Relaxed structures: I-4 Zr3Te(110) on Im-3m W(110)

1 cell of Zr3Te(110) on 6 of W(110), with [001] along [1-1-1]; the film is strained by −3.1% and −3.7% in the plane and +3.2% along its normal. The learned potential PET-MAD placed the film on the substrate, for up to three pairs of terminations. DFT then relaxed up to 6 Å on each side of the interface, with the rest of the substrate held and the rest of the film rigid, and the same atoms of each slab alone.

The interface (8 Te, 36 W and 24 Zr atoms), relaxed in r2SCAN+rVV10:
68
Lattice="5.4713 0 0 -2.7356 7.7376 0 0 0 43.2" pbc="T T F"
W 0.913 1.292 7.32
W 3.648 1.292 7.32
W 0.001 3.872 7.32
W 2.737 3.872 7.32
W -0.911 6.451 7.32
W 1.825 6.451 7.32
W 0.001 0.001 9.471
W 2.737 0.001 9.471
W -0.911 2.58 9.471
W 1.825 2.58 9.471
W -1.823 5.16 9.471
W 0.913 5.16 9.471
W 0.912 1.29 11.699
W 3.648 1.29 11.699
W 0 3.869 11.699
W 2.736 3.869 11.699
W -0.912 6.448 11.699
W 1.824 6.448 11.699
W -0.91 2.579 13.925
W 1.825 2.582 13.931
W -1.824 5.165 13.941
W 0.917 5.168 13.926
W -2.733 7.73 13.938
W -0.002 7.725 13.926
W 3.627 1.245 16.104
W 0.027 3.921 16.118
W 0.94 1.262 16.163
W 2.711 3.894 16.181
W -0.906 6.446 16.208
W 1.827 6.437 16.209
W -0.905 2.577 18.02
W 0.072 0.013 18.441
W 2.8 0.003 18.49
W 1.825 2.576 18.45
W 0.856 5.144 18.535
W 3.582 5.147 18.52
Zr 4.482 2.531 20.358
Zr 1.838 6.992 20.934
Zr 1.629 0.995 21.067
Zr 1.838 3.982 21.243
Zr -0.813 5.614 21.226
Zr -0.601 2.294 23.025
Te 0.36 7.703 23.328
Te 3.339 4.575 23.768
Zr -2.338 7.386 24.18
Zr 0.589 5.111 24.507
Zr 1.893 2.293 24.679
Zr -0.896 2.802 26.163
Zr 0.647 7.681 26.34
Zr 3.163 5.439 26.671
Te 0.666 0.562 26.901
Te 0.42 5.049 27.435
Zr 2.127 2.711 28.052
Zr -0.757 7.191 29.286
Zr 4.496 1.109 29.36
Zr -0.975 4.011 29.727
Zr 1.98 5.668 29.801
Zr 2.119 2.382 31.019
Te 0.415 0.038 31.627
Te 0.674 4.555 32.16
Zr 0.419 7.418 32.49
Zr 3.378 5.173 32.817
Zr 4.621 2.304 32.923
Zr 2.012 2.838 34.199
Zr -2.121 7.658 34.536
Zr 0.266 5.421 34.875
Te 3.391 0.615 35.376
Te 3.003 5.045 35.902

The strained slab of I-4 Zr3Te(110) alone (8 Te and 24 Zr atoms), relaxed in r2SCAN+rVV10:
32
Lattice="5.4713 0 0 -2.7356 7.7376 0 0 0 30.24" pbc="T T F"
Zr -0.944 2.716 7.161
Zr 1.991 7.351 8.065
Zr 1.799 1.222 8.317
Zr 1.834 4.04 8.647
Zr -0.771 5.591 8.72
Zr -0.582 2.367 9.961
Te 3.174 0.02 10.506
Te 3.405 4.504 11.104
Zr -2.294 7.367 11.261
Zr 0.644 5.138 11.633
Zr 1.87 2.272 11.82
Zr -0.873 2.778 13.331
Zr 0.67 7.657 13.509
Zr 3.187 5.414 13.839
Te 0.69 0.538 14.069
Te 0.444 5.024 14.603
Zr 2.15 2.687 15.22
Zr 4.519 1.085 16.529
Zr -0.733 7.167 16.455
Zr -0.951 3.987 16.895
Zr 2.004 5.643 16.97
Zr 2.142 2.358 18.188
Te 0.438 0.013 18.796
Te 0.697 4.531 19.328
Zr 0.442 7.394 19.658
Zr 3.401 5.149 19.985
Zr 4.645 2.28 20.091
Zr 2.036 2.814 21.368
Zr -2.098 7.634 21.704
Zr 0.289 5.397 22.044
Te 3.414 0.591 22.544
Te 3.026 5.021 23.07

The interface (8 Te, 36 W and 24 Zr atoms), relaxed in r2SCAN+rVV10:
68
Lattice="5.4713 0 0 -2.7356 7.7376 0 0 0 43.2" pbc="T T F"
W 0.913 1.292 7.545
W 3.648 1.292 7.545
W 0.001 3.872 7.545
W 2.737 3.872 7.545
W -0.911 6.451 7.545
W 1.825 6.451 7.545
W 0.001 0.001 9.696
W 2.737 0.001 9.696
W -0.911 2.58 9.696
W 1.825 2.58 9.696
W -1.823 5.16 9.696
W 0.913 5.16 9.696
W 0.912 1.29 11.924
W 3.648 1.29 11.924
W 0 3.869 11.924
W 2.736 3.869 11.924
W -0.912 6.448 11.924
W 1.824 6.448 11.924
W 0.003 0.003 14.154
W 2.735 0.001 14.152
W -0.908 2.582 14.153
W 1.826 2.584 14.166
W 0.913 5.158 14.153
W 3.647 5.155 14.159
W 0.922 1.297 16.407
W 3.657 1.3 16.38
W -0.008 3.874 16.401
W 2.732 3.87 16.412
W -0.91 6.44 16.375
W 1.829 6.445 16.377
W 2.79 0.051 18.536
W -0.911 2.598 18.598
W 0.918 5.207 18.562
W -2.708 7.731 18.566
W 1.838 2.557 18.683
W -1.823 5.166 18.666
Zr 0.152 3.927 20.919
Zr -0.846 6.85 20.97
Zr 4.294 1.253 21.078
Te 1.915 6.146 21.112
Te 1.568 1.73 21.971
Zr 3.192 4.077 22.606
Zr 0.169 5.604 23.847
Zr -2.396 7.29 23.78
Zr 3.107 1.071 24.321
Zr 0.116 2.731 24.264
Zr 3.23 4.359 25.556
Te 1.53 6.673 26.153
Te 1.774 2.188 26.685
Zr -1.199 7.064 26.917
Zr 4.49 1.568 27.248
Zr 0.213 4.428 27.427
Zr 2.948 3.947 28.956
Zr 1.755 6.806 29.134
Zr 1.536 1.311 29.465
Te -0.961 6.187 29.695
Te 4.264 1.7 30.229
Zr 0.499 4.038 30.846
Zr 0.359 7.332 32.011
Zr 2.873 5.682 32.144
Zr 0.382 1.153 32.578
Zr 2.99 2.803 32.656
Zr 0.47 4.325 33.792
Te -1.097 6.712 34.477
Zr 1.636 7.362 34.727
Zr 1.743 1.69 35.259
Zr 2.729 4.628 35.496
Te 4.508 2.376 35.638

The strained slab of I-4 Zr3Te(110) alone (8 Te and 24 Zr atoms), relaxed in r2SCAN+rVV10:
32
Lattice="5.4713 0 0 -2.7356 7.7376 0 0 0 28" pbc="T T F"
Te 1.799 6.084 6.521
Zr 0.028 3.828 6.717
Zr -0.967 6.701 6.948
Zr 4.385 1.103 7.422
Te 1.658 1.733 7.669
Zr 3.188 4.145 8.382
Zr 0.171 5.658 9.603
Zr -2.379 7.306 9.61
Zr 0.137 2.753 10.014
Zr 3.089 1.113 10.161
Zr 3.24 4.395 11.376
Te 1.518 6.715 11.966
Te 1.762 2.23 12.497
Zr -1.211 7.106 12.729
Zr 4.478 1.61 13.06
Zr 0.201 4.47 13.239
Zr 2.936 3.989 14.769
Zr 1.743 6.848 14.946
Zr 1.524 1.353 15.277
Te -0.973 6.229 15.507
Te 4.252 1.742 16.041
Zr 0.487 4.08 16.658
Zr 0.347 7.374 17.824
Zr 2.862 5.724 17.956
Zr 0.37 1.195 18.39
Zr 2.978 2.845 18.468
Zr 0.458 4.367 19.605
Te -1.109 6.753 20.289
Zr 1.624 7.404 20.54
Zr 1.732 1.732 21.071
Zr 2.717 4.67 21.308
Te 4.496 2.418 21.45
